Relaxed structures from a DFT study of the reaction H(g) + H* → H2(g) (abstraction by a radical) at a surface P atom on H-covered InP(001)-2×2

They can include metastable forms and reference structures, such as a clean host or a free molecule. Learned potentials proposed many of the starting structures, and made any amorphous part.

A slab (H15In24P32, net moment 1 μB), relaxed in r2SCAN+rVV10 with the first 28 atoms held:
71
Lattice="11.7716 0 0 0 11.7716 0 0 0 25" pbc="T T F"
H 0.703 0.703 6
H 6.588 0.703 6
H 2.24 2.24 6
H 8.126 2.24 6
H 5.183 5.183 6
H 11.069 5.183 6
H 0.703 6.588 6
H 6.588 6.588 6
H 2.24 8.126 6
H 8.126 8.126 6
H 5.183 11.069 6
H 11.069 11.069 6
P 1.472 1.472 6.929
P 7.357 1.472 6.929
P 4.414 4.414 6.929
P 10.3 4.414 6.929
P 1.472 7.357 6.929
P 7.357 7.357 6.929
P 4.414 10.3 6.929
P 10.3 10.3 6.929
In 2.943 0 8.4
In 8.829 0 8.4
In 0 2.943 8.4
In 5.886 2.943 8.4
In 2.943 5.886 8.4
In 8.829 5.886 8.4
In 0 8.829 8.4
In 5.886 8.829 8.4
P 4.466 1.449 9.876
P 10.234 1.565 9.877
P 7.448 4.351 9.867
P 1.444 4.472 9.864
P 10.354 7.337 9.875
P 4.357 7.444 9.879
P 1.566 10.232 9.863
P 7.332 10.357 9.865
In 0.036 0.023 11.135
In 2.997 3.013 11.2
In 5.924 5.91 11.156
In 8.887 8.902 11.202
In 5.932 0.034 11.489
In 8.883 3.021 11.538
In 0.036 5.913 11.488
In 3.005 8.9 11.53
P 1.504 1.505 12.534
P 7.412 7.391 12.539
P 4.474 4.456 12.581
P 10.36 10.36 12.581
P 7.396 1.519 13.071
P 10.354 4.477 13.103
P 1.513 7.402 13.061
P 4.472 10.359 13.094
In 9.131 0.002 14.282
In 2.911 0.308 14.271
In 0.105 2.719 14.266
In 5.695 3.065 14.321
In 3.189 5.824 14.276
In 8.791 6.186 14.31
In 6.058 8.662 14.262
In 11.575 8.941 14.285
P 2.257 3.678 15.45
P 6.673 5.196 15.467
P 8.183 9.607 15.458
P 0.768 11.099 15.453
P 5.166 6.706 15.677
P 10.98 0.892 15.822
P 3.826 2.132 15.814
P 9.732 8.038 15.817
H 1.924 4.021 16.782
H 7.82 9.927 16.787
H 1.099 10.779 16.79
